Relaxed structures from a DFT study of these cases:
- N on Si's site with added H near the interface of Al2O3 on Si(001)
- N on Si's site near the interface of Al2O3 on Si(001)

They can include metastable forms and reference structures, such as a clean host or a free molecule. Learned potentials proposed many of the starting structures, and made any amorphous part.

A periodic cell (Al54H5NO93Si103), relaxed in r2SCAN:
256
Lattice="10.8885 0 0 0 10.8885 0 0.0498 0.3116 31.9149" pbc="T T T"
O 1.415 4.256 0.055
O 4.001 7.116 0.118
Si 0.206 5.316 0.531
Si 5.074 5.944 0.538
Si 5.973 10.454 0.499
Si 8.347 2.601 0.551
Si 10.669 0.463 0.693
Si 2.53 3.211 0.719
Si 3.012 8.278 0.729
Si 7.705 8.793 0.663
Si 6.824 1.376 1.839
Si 1.341 6.993 1.814
Si 9.524 4.199 1.88
Si 6.763 7.005 1.856
Si 9.454 9.736 1.911
Si 1.393 1.577 1.978
Si 4.067 4.377 2
Si 4.275 9.713 2.008
Si 5.477 2.875 3.167
Si 8.167 5.624 3.175
Si 10.886 8.347 3.189
Si 2.804 0.186 3.25
Si 10.85 2.892 3.333
Si 2.665 5.7 3.325
Si 8.153 0.188 3.362
Si 5.501 8.308 3.387
Si 4.109 1.578 4.614
Si 6.812 4.261 4.561
Si 9.513 6.998 4.579
Si 1.373 9.713 4.571
Si 9.508 1.555 4.7
Si 1.33 4.292 4.655
Si 4.056 7.009 4.688
Si 6.826 9.696 4.722
Si 0.01 0.168 5.969
Si 5.428 0.202 6.02
Si 2.716 2.918 5.974
Si 8.147 2.951 6.012
Si 5.447 5.615 5.958
Si 10.861 5.656 5.998
Si 8.202 8.344 6.018
Si 2.701 8.382 6.01
Si 1.335 1.551 7.332
Si 4.078 4.279 7.319
Si 6.795 7.001 7.335
Si 6.804 1.564 7.369
Si 9.503 4.319 7.391
Si 1.347 7.013 7.369
Si 4.04 9.738 7.393
Si 9.563 9.71 7.367
Si 2.626 0.187 8.736
Si 8.191 0.19 8.711
Si 5.42 2.938 8.684
Si 10.865 2.904 8.716
Si 2.732 5.635 8.694
Si 8.161 5.722 8.741
Si 5.442 8.362 8.716
Si 10.896 8.37 8.755
Si 4.013 1.577 9.987
Si 1.349 4.284 10.046
Si 6.778 4.337 10.012
Si 9.511 1.546 10.125
Si 4.08 6.992 10.08
Si 6.827 9.727 10.076
Si 9.514 7.097 10.154
Si 1.279 9.727 10.188
Si 5.4 0.247 11.284
Si 2.692 2.896 11.396
Si 8.11 2.988 11.351
Si 5.481 5.655 11.448
Si 10.883 5.651 11.404
Si 2.722 8.344 11.448
Si 10.761 0.17 11.628
Si 8.174 8.477 11.595
Si 6.646 1.689 12.625
Si 4.108 4.222 12.708
Si 9.511 4.272 12.722
Si 4.194 9.718 12.674
Si 1.389 1.522 12.807
Si 1.344 6.973 12.796
Si 6.892 6.969 12.849
Si 9.387 9.805 13.261
H 7.52 0.782 13.387
Si 2.772 5.554 14.023
Si 10.722 2.787 14.052
Si 5.642 8.512 14.086
Si 2.842 10.984 14.063
Si 5.401 2.915 14.185
Si 8.279 5.579 14.231
Si 10.875 8.278 14.24
N 8.594 10.603 14.737
Si 4.218 7.012 15.228
Si 1.37 4.11 15.335
Si 9.403 1.227 15.43
Si 1.483 9.64 15.417
Si 6.863 4.189 15.543
Si 4.11 1.437 15.558
Si 7.165 9.753 15.581
Si 9.644 6.886 15.72
Si 0.483 0.557 16.444
Si 2.161 2.246 16.565
Si 5.724 5.922 16.631
Si 2.73 8.093 16.624
Si 0.558 5.745 16.762
Si 5.674 0.381 17.038
Si 7.998 2.634 16.971
Si 8.053 8.087 17.02
O 1.647 6.938 17.14
O 6.851 6.973 17.249
O 6.961 1.391 17.517
H 4.906 5.421 17.754
O 3.643 8.673 17.81
H 0.165 0.303 17.878
O 2.217 2.331 18.226
O 0.463 5.001 18.217
O 8.402 3.275 18.386
O 8.567 8.725 18.407
O 5.258 0.271 18.685
Al 1.65 0.814 19.274
Al 1.098 3.589 19.251
O 1.538 9.99 19.279
Al 7.054 0.84 19.395
Al 3.784 8.212 19.462
O 8.818 0.571 19.584
O 2.535 4.636 19.587
O 5.489 7.575 19.6
O 0.388 2.012 19.693
Al 1.202 6.011 19.747
O 5.441 4.667 19.792
O 7.964 5.566 19.82
Al 8.688 9.603 19.938
Al 6.298 6.105 20.034
O 2.29 7.434 20.004
Al 7.719 3.723 20.071
O 10.73 7.173 20.082
O 6.629 2.275 20.269
O 6.951 10.134 20.335
Al 0.899 8.745 20.354
Al 4.482 11.04 20.386
O 2.946 1.012 20.483
Al 9.869 1.554 20.62
Al 3.941 4.395 20.561
O 0.321 4.645 20.58
Al 9.158 6.595 20.681
O 4.328 9.351 20.705
O 10.211 9.595 20.807
Al 6.075 8.666 20.973
O 9.109 3.093 21.128
O 8.117 8.067 21.081
O 4.18 3.002 21.61
O 6.15 6.575 21.782
O 5.273 0.703 21.888
O 10.647 0.894 22.044
Al 2.87 1.863 22.044
Al 5.898 2.475 22.032
O 6.97 4.025 22.038
O 3.448 5.463 21.995
Al 10.473 4.42 22.142
O 1.419 9.174 22.109
O 9.116 5.658 22.211
O 1.58 3.074 22.369
Al 10.684 9.999 22.52
Al 4.691 6.433 22.749
O 6.26 9.099 22.738
O 7.407 1.636 22.877
Al 8.36 3.091 22.948
Al 8.249 8.409 22.886
Al 6.708 10.898 22.888
Al 2.214 4.61 22.965
Al 7.257 5.539 23.088
O 0.759 5.573 23.057
O 10.037 8.268 23.173
O 8.394 10.185 23.245
O 2.221 0.852 23.318
O 4.021 7.933 23.257
O 10.107 3.143 23.417
Al 2.466 8.736 23.41
Al 0.476 1.79 23.487
Al 0.058 6.963 23.948
O 5.33 2.701 23.955
O 5.526 5.538 23.984
O 7.695 7.112 23.952
O 10.796 10.777 24.246
O 7.994 4.316 24.297
Al 5.018 9.15 24.27
O 3.027 4.107 24.424
O 5.765 10.804 24.479
O 1.503 7.812 24.577
Al 4.789 4.172 24.702
O 3.237 9.726 24.726
Al 9.173 10.457 24.834
Al 2.177 0.417 25.078
Al 5.106 1.396 25.08
O 1.073 2.037 25.272
O 10.281 6.139 25.355
Al 8.898 5.042 25.586
Al 7.43 7.653 25.636
O 5.743 8.265 25.638
O 3.476 1.551 25.69
O 8.584 9.021 25.695
Al 2.345 3.138 25.844
O 8.58 0.585 26.177
Al 2.038 8.426 26.197
O 7.743 6.073 26.438
O 1.473 10.209 26.44
O 4.522 4.319 26.48
O 5.899 1.993 26.559
O 1.874 4.893 26.552
O 9.899 4.206 26.804
O 3.503 7.418 26.752
Al 0.307 5.735 26.913
Al 3.423 5.684 27.053
Al 7.382 1.352 27.171
O 0.833 7.51 27.183
Al 5.215 8.094 27.411
Al 8.251 9.735 27.356
Al 4.751 2.846 27.675
O 2.752 2.871 27.725
O 7.272 8.272 27.674
Al 0.432 10.852 27.738
O 9.962 9.711 27.948
Al 9.693 2.967 27.989
O 7.981 2.638 28.165
Al 7.635 6.573 28.162
O 7.077 10.872 28.215
O 10.636 1.512 28.328
O 5.677 6.525 28.259
O 4.706 9.413 28.366
O 9.461 6.872 28.51
Al 10.666 8.121 28.478
O 0.534 5.216 28.68
O 4.447 1.34 28.769
Al 1.926 4.182 28.85
O 3.339 5.263 28.835
O 1.804 10.935 28.945
Al 2.718 1.53 28.951
O 5.619 3.765 28.956
Al 5.471 10.741 29.115
O 7.975 5.216 29.289
Al 5.018 5.39 29.419
Al 7.304 3.626 29.518
Al 9.828 5.402 29.611
O 9.914 3.507 29.678
O 1.661 2.691 29.889
O 0.565 8.578 29.894
Al 10.863 2.077 30.18
Al 1.385 9.948 30.388
O 5.696 10.916 30.837
O 0.375 0.439 31.043
O 5.504 5.574 31.045
O 7.528 3.165 31.146
O 10.279 6.025 31.16
H 8.183 8.728 31.196
O 2.606 9.644 31.515
H 3.4 2.893 31.562
O 9.77 2.009 31.895

A periodic cell (Al54H5NO93Si103), relaxed in r2SCAN:
256
Lattice="10.8885 0 0 0 10.8885 0 0.0498 0.3116 31.9149" pbc="T T T"
O 1.477 4.232 0.032
O 4.06 7.077 0.107
Si 0.259 5.277 0.527
Si 5.131 5.903 0.529
Si 6.03 10.41 0.494
Si 8.385 2.563 0.552
Si 7.765 8.742 0.63
Si 10.719 0.422 0.676
Si 2.588 3.172 0.685
Si 3.064 8.236 0.713
Si 1.414 6.936 1.812
Si 6.838 6.95 1.833
Si 6.899 1.31 1.853
Si 1.462 1.528 1.949
Si 9.594 4.14 1.878
Si 9.529 9.668 1.872
Si 4.137 4.316 1.976
Si 4.34 9.655 2
Si 2.875 0.137 3.232
Si 5.547 2.818 3.156
Si 8.238 5.569 3.164
Si 0.069 8.291 3.176
Si 8.254 0.102 3.349
Si 0.043 2.829 3.321
Si 2.746 5.633 3.313
Si 5.58 8.244 3.369
Si 6.895 4.192 4.549
Si 4.193 1.512 4.603
Si 1.425 4.215 4.644
Si 9.598 6.93 4.564
Si 1.46 9.648 4.553
Si 9.617 1.463 4.686
Si 4.153 6.929 4.675
Si 6.93 9.606 4.708
Si 0.13 0.098 5.982
Si 5.546 0.135 5.979
Si 2.812 2.847 5.98
Si 8.235 2.85 5.971
Si 5.537 5.535 5.965
Si 0.062 5.579 5.969
Si 8.29 8.245 6.028
Si 2.801 8.314 5.978
Si 4.181 4.194 7.338
Si 9.607 4.19 7.328
Si 1.451 6.931 7.324
Si 9.65 9.642 7.347
Si 4.188 9.655 7.331
Si 1.482 1.462 7.367
Si 6.892 1.495 7.364
Si 6.903 6.876 7.369
Si 2.884 0.119 8.726
Si 8.278 0.123 8.701
Si 0.072 2.822 8.7
Si 5.526 2.855 8.727
Si 8.252 5.488 8.727
Si 2.825 5.564 8.68
Si 0.113 8.288 8.688
Si 5.547 8.293 8.7
Si 1.459 4.187 10.024
Si 9.633 6.896 9.991
Si 1.505 9.629 10.03
Si 4.237 1.481 10.126
Si 9.602 1.473 10.116
Si 6.896 4.143 10.146
Si 4.203 6.906 10.055
Si 6.922 9.66 10.075
Si 8.279 8.222 11.347
Si 2.789 2.822 11.41
Si 0.098 5.567 11.354
Si 2.833 8.257 11.399
Si 0.153 10.984 11.373
Si 5.668 0.178 11.525
Si 5.585 5.596 11.462
Si 8.198 2.747 11.582
Si 9.739 9.501 12.625
Si 4.188 4.18 12.707
Si 9.549 4.298 12.698
Si 1.465 6.874 12.741
Si 4.202 9.683 12.669
Si 1.399 1.495 12.799
Si 6.946 6.996 12.85
Si 6.906 1.445 13.236
H 8.897 10.336 13.506
Si 10.726 2.846 14.034
Si 2.851 5.504 14.03
Si 0.1 8.21 14.095
Si 5.641 8.548 14.091
Si 2.854 10.984 14.055
Si 8.293 5.598 14.229
Si 5.408 2.937 14.283
N 7.696 0.675 14.697
Si 4.172 7.077 15.225
Si 1.334 4.172 15.326
Si 1.402 9.69 15.348
Si 9.152 1.55 15.424
Si 3.984 1.509 15.589
Si 6.812 4.325 15.61
Si 9.632 7.013 15.634
Si 6.926 10.105 15.555
Si 0.196 0.538 16.329
Si 1.954 2.243 16.522
Si 5.762 6.162 16.629
Si 2.657 8.178 16.599
Si 0.497 5.832 16.729
Si 8.102 8.408 16.868
O 6.848 7.346 17.024
Si 5.525 0.522 17.114
Si 7.901 2.794 17.077
O 1.613 6.992 17.115
O 6.858 1.511 17.578
H 10.819 0.241 17.765
O 3.565 8.749 17.795
H 5.118 5.694 17.869
O 2.062 2.319 18.18
O 0.393 5.072 18.18
O 8.581 8.934 18.312
O 8.331 3.373 18.502
O 5.135 0.397 18.754
Al 0.971 3.641 19.229
O 1.431 10.051 19.243
Al 1.555 0.868 19.289
Al 6.965 0.917 19.428
Al 3.719 8.263 19.441
O 8.731 0.659 19.625
O 2.427 4.646 19.599
O 5.43 7.632 19.577
O 0.291 2.063 19.704
Al 1.114 6.063 19.733
O 5.329 4.716 19.823
O 7.866 5.632 19.842
Al 8.629 9.687 19.913
Al 6.198 6.149 20.044
O 2.217 7.483 19.976
O 10.652 7.237 20.07
Al 7.639 3.792 20.158
O 6.554 2.341 20.325
Al 0.821 8.803 20.336
O 6.879 10.176 20.299
Al 4.381 0.206 20.427
O 2.838 1.06 20.51
O 0.188 4.712 20.545
Al 3.834 4.428 20.581
Al 9.789 1.615 20.657
Al 9.09 6.638 20.688
O 4.253 9.394 20.7
O 10.143 9.662 20.806
Al 6.013 8.719 20.957
O 8.058 8.125 21.06
O 9.052 3.155 21.196
O 4.087 3.042 21.641
O 6.074 6.638 21.782
O 5.21 0.741 21.908
O 3.366 5.514 22.003
O 10.579 0.948 22.067
Al 2.746 1.936 22.052
Al 5.817 2.519 22.063
O 6.9 4.079 22.059
Al 10.409 4.438 22.142
O 1.358 9.229 22.098
O 9.047 5.705 22.224
O 1.465 3.155 22.359
Al 10.62 10.047 22.52
Al 4.622 6.476 22.748
O 6.202 9.15 22.727
O 7.342 1.683 22.904
Al 8.184 8.458 22.872
Al 6.648 10.943 22.903
Al 8.293 3.135 22.993
Al 2.139 4.664 22.984
O 0.686 5.624 23.044
Al 7.198 5.594 23.099
O 9.975 8.315 23.171
O 2.136 0.929 23.338
O 3.962 7.974 23.263
O 8.333 10.229 23.254
Al 2.408 8.783 23.398
Al 0.384 1.816 23.54
O 10.038 3.187 23.476
Al 10.88 7.005 23.946
O 5.276 2.741 23.967
O 5.458 5.583 23.985
O 7.633 7.168 23.953
O 7.919 4.367 24.318
Al 4.966 9.188 24.272
O 10.734 10.824 24.255
O 2.969 4.126 24.42
O 5.72 10.837 24.496
O 1.447 7.854 24.568
Al 4.731 4.214 24.705
O 3.189 9.783 24.698
Al 9.116 10.49 24.842
Al 2.133 0.453 25.088
Al 5.064 1.432 25.09
O 1.019 2.065 25.317
O 10.239 6.161 25.356
Al 8.857 5.067 25.596
Al 7.385 7.689 25.646
O 5.696 8.304 25.648
O 3.434 1.583 25.701
O 8.543 9.053 25.708
Al 2.303 3.167 25.86
O 8.549 0.62 26.189
Al 1.983 8.439 26.197
O 7.711 6.109 26.447
O 1.43 10.221 26.434
O 4.479 4.348 26.484
O 1.84 4.921 26.543
O 5.868 2.023 26.564
O 9.859 4.228 26.816
O 3.457 7.445 26.758
Al 0.271 5.743 26.912
Al 3.379 5.71 27.066
Al 7.348 1.378 27.183
O 0.785 7.52 27.178
Al 5.177 8.118 27.421
Al 8.221 9.756 27.372
O 2.728 2.9 27.74
Al 4.72 2.87 27.68
O 7.24 8.294 27.686
Al 0.407 10.861 27.745
Al 9.669 2.98 28
O 9.932 9.725 27.965
O 7.957 2.651 28.187
Al 7.609 6.593 28.176
O 7.045 10.892 28.218
O 10.614 1.519 28.339
O 5.645 6.546 28.262
O 4.674 9.43 28.389
O 9.429 6.891 28.543
Al 10.637 8.133 28.486
O 0.511 5.226 28.68
O 4.429 1.357 28.78
O 3.31 5.283 28.85
Al 2.699 1.543 28.949
Al 1.901 4.196 28.889
O 1.804 10.937 28.927
O 5.598 3.779 28.956
Al 5.451 10.756 29.127
O 7.957 5.224 29.298
Al 4.998 5.402 29.416
Al 7.278 3.638 29.543
Al 9.812 5.409 29.626
O 9.908 3.513 29.689
O 1.644 2.689 29.9
O 0.58 8.574 29.879
Al 10.85 2.068 30.183
Al 1.423 9.931 30.371
O 5.72 10.914 30.844
O 0.412 0.417 31.025
O 5.544 5.541 31.028
O 7.546 3.153 31.164
O 10.311 6.003 31.175
H 8.229 8.678 31.158
H 3.45 2.864 31.515
O 2.64 9.598 31.499
O 9.802 1.968 31.881

A periodic cell (Al54H5NO93Si103), relaxed in r2SCAN:
256
Lattice="10.8885 0 0 0 10.8885 0 0.0498 0.3116 31.9149" pbc="T T T"
O 1.475 4.266 0.038
O 4.057 7.116 0.109
Si 8.392 2.597 0.547
Si 0.257 5.313 0.521
Si 5.127 5.94 0.526
Si 6.029 10.449 0.494
Si 7.765 8.789 0.645
Si 10.721 0.458 0.679
Si 2.589 3.212 0.691
Si 3.062 8.276 0.712
Si 6.895 1.358 1.846
Si 1.404 6.983 1.807
Si 6.829 6.995 1.836
Si 9.588 4.187 1.873
Si 9.52 9.726 1.893
Si 1.459 1.573 1.953
Si 4.131 4.364 1.984
Si 4.334 9.701 1.998
Si 2.873 0.185 3.233
Si 5.549 2.868 3.153
Si 8.235 5.619 3.161
Si 0.065 8.345 3.176
Si 0.039 2.885 3.32
Si 2.737 5.689 3.314
Si 8.241 0.171 3.362
Si 5.571 8.295 3.373
Si 6.89 4.247 4.547
Si 4.19 1.567 4.598
Si 1.413 4.276 4.647
Si 9.587 6.99 4.562
Si 1.451 9.706 4.554
Si 9.607 1.54 4.697
Si 4.137 6.988 4.682
Si 6.911 9.671 4.71
Si 0.121 0.164 5.977
Si 5.524 0.191 5.994
Si 2.812 2.908 5.967
Si 8.235 2.937 5.993
Si 5.529 5.589 5.957
Si 0.054 5.653 5.972
Si 8.278 8.315 6.019
Si 2.781 8.373 5.989
Si 1.478 1.534 7.35
Si 4.17 4.254 7.334
Si 1.429 7.002 7.348
Si 6.881 6.952 7.347
Si 9.646 9.705 7.339
Si 6.889 1.556 7.353
Si 9.596 4.308 7.359
Si 4.149 9.716 7.354
Si 2.828 0.18 8.749
Si 8.273 0.179 8.686
Si 0.093 2.918 8.671
Si 5.525 2.914 8.708
Si 2.817 5.628 8.682
Si 5.509 8.326 8.694
Si 0.09 8.371 8.719
Si 8.248 5.654 8.755
Si 9.626 1.562 10.045
Si 1.454 4.273 10.039
Si 6.902 9.688 10.027
Si 4.223 1.536 10.095
Si 6.873 4.272 10.083
Si 4.161 6.964 10.088
Si 9.6 7.076 10.104
Si 1.444 9.702 10.101
Si 0.088 0.218 11.436
Si 5.64 0.172 11.438
Si 2.818 2.89 11.388
Si 8.252 2.908 11.413
Si 0.09 5.677 11.364
Si 2.794 8.324 11.448
Si 5.568 5.647 11.474
Si 8.222 8.429 11.513
Si 4.235 4.167 12.733
Si 9.578 4.358 12.682
Si 4.236 9.689 12.71
Si 1.463 1.562 12.784
Si 1.369 6.996 12.811
Si 7.1 1.439 12.862
Si 6.91 7.017 12.901
Si 9.5 9.946 12.863
N 8.469 0.44 13.823
Si 10.842 2.95 13.99
Si 2.807 5.497 14.026
Si 2.861 10.991 14.05
Si 5.545 2.755 14.191
Si 8.281 5.582 14.23
Si 5.505 8.409 14.194
Si 10.787 8.379 14.194
H 7.868 10.735 14.492
Si 9.395 1.522 15.209
Si 4.123 6.936 15.289
Si 1.392 4.179 15.36
Si 1.447 9.669 15.368
Si 6.837 4.174 15.532
Si 4.096 1.428 15.576
Si 9.534 6.978 15.709
Si 6.664 9.607 15.868
Si 0.339 0.576 16.305
Si 2.092 2.249 16.525
Si 2.648 8.117 16.633
Si 0.466 5.808 16.746
Si 5.639 5.814 16.661
Si 7.881 2.615 16.981
Si 5.527 0.321 17.134
Si 7.845 8.021 17.107
O 1.528 7.009 17.161
O 6.818 6.729 17.41
O 6.894 1.331 17.535
H 10.794 0.341 17.711
H 4.796 5.191 17.701
O 3.542 8.71 17.823
O 2.134 2.293 18.189
O 0.39 5.021 18.185
O 8.333 3.245 18.388
O 8.459 8.646 18.462
O 5.144 0.355 18.79
Al 1.013 3.605 19.225
O 1.412 10.024 19.231
Al 1.586 0.834 19.285
Al 6.978 0.845 19.42
Al 3.729 8.228 19.465
O 8.747 0.562 19.605
O 2.468 4.63 19.566
O 5.428 7.603 19.586
O 0.31 2.026 19.665
Al 1.142 6.028 19.732
O 5.381 4.698 19.783
O 7.929 5.556 19.841
Al 6.263 6.13 19.981
O 2.23 7.452 19.994
Al 8.616 9.593 19.953
Al 7.681 3.725 20.088
O 10.677 7.188 20.078
O 6.585 2.292 20.293
Al 0.832 8.766 20.334
O 6.883 10.128 20.354
Al 4.397 11.047 20.445
O 2.852 1.011 20.518
Al 3.883 4.407 20.545
Al 9.811 1.55 20.62
O 0.248 4.663 20.555
Al 9.117 6.594 20.692
O 4.253 9.35 20.736
O 10.149 9.601 20.814
Al 6.011 8.657 20.994
O 9.071 3.095 21.142
O 8.077 8.066 21.103
O 4.122 3.015 21.602
O 6.1 6.606 21.75
O 5.216 0.717 21.92
O 10.619 0.905 22.033
Al 5.847 2.49 22.041
O 6.927 4.038 22.046
O 3.4 5.479 21.978
Al 2.794 1.9 22.051
Al 10.446 4.405 22.14
O 1.379 9.197 22.094
O 9.084 5.658 22.226
O 1.509 3.113 22.362
Al 10.642 10.013 22.514
Al 4.652 6.442 22.726
O 6.209 9.11 22.753
O 7.363 1.646 22.886
Al 8.216 8.42 22.892
Al 6.663 10.908 22.894
Al 8.315 3.101 22.958
Al 2.177 4.632 22.966
O 0.721 5.588 23.046
Al 7.225 5.552 23.084
O 10.003 8.287 23.185
O 8.35 10.195 23.245
O 2.17 0.889 23.332
O 3.981 7.931 23.265
O 10.06 3.142 23.436
Al 2.433 8.75 23.391
Al 0.414 1.779 23.513
Al 10.912 6.974 23.942
O 5.293 2.717 23.953
O 5.489 5.553 23.963
O 7.658 7.123 23.955
O 10.745 10.812 24.24
O 7.95 4.328 24.307
Al 4.987 9.157 24.273
O 2.997 4.114 24.416
O 5.74 10.812 24.498
O 1.472 7.827 24.565
Al 4.76 4.191 24.695
O 3.208 9.746 24.705
Al 9.13 10.472 24.831
Al 2.162 0.433 25.082
Al 5.088 1.412 25.081
O 1.043 2.044 25.298
O 10.258 6.142 25.35
Al 8.873 5.049 25.585
Al 7.404 7.664 25.641
O 5.717 8.277 25.649
O 3.458 1.565 25.694
O 8.557 9.033 25.697
Al 2.322 3.149 25.845
O 8.563 0.599 26.182
Al 2.01 8.431 26.185
O 7.73 6.088 26.445
O 1.449 10.213 26.428
O 4.506 4.339 26.475
O 1.86 4.905 26.546
O 5.887 2.013 26.556
O 9.879 4.216 26.807
O 3.478 7.435 26.756
Al 0.29 5.737 26.904
Al 3.405 5.699 27.052
Al 7.365 1.367 27.174
O 0.807 7.514 27.172
Al 5.196 8.108 27.42
Al 8.237 9.746 27.36
O 2.747 2.887 27.726
Al 4.741 2.863 27.671
O 7.258 8.285 27.684
Al 0.42 10.86 27.731
Al 9.682 2.975 27.992
O 9.949 9.721 27.952
O 7.972 2.643 28.177
Al 7.626 6.585 28.17
O 7.063 10.884 28.215
O 10.628 1.518 28.332
O 5.665 6.537 28.26
O 4.694 9.42 28.39
O 9.447 6.888 28.531
Al 10.657 8.13 28.477
O 0.526 5.225 28.674
O 4.445 1.352 28.772
O 3.329 5.275 28.837
Al 2.715 1.541 28.942
Al 1.918 4.192 28.855
O 1.809 10.941 28.924
O 5.613 3.774 28.955
Al 5.468 10.752 29.121
O 7.972 5.222 29.294
Al 5.012 5.397 29.413
Al 7.296 3.635 29.53
Al 9.827 5.41 29.614
O 9.917 3.514 29.68
O 1.662 2.696 29.889
O 0.584 8.581 29.879
Al 10.867 2.077 30.173
Al 1.417 9.944 30.368
O 5.729 10.931 30.84
O 0.41 0.435 31.03
O 5.536 5.565 31.032
O 7.553 3.169 31.157
O 10.311 6.021 31.162
H 8.244 8.728 31.177
H 3.454 2.906 31.524
O 2.64 9.634 31.497
O 9.811 2.003 31.885
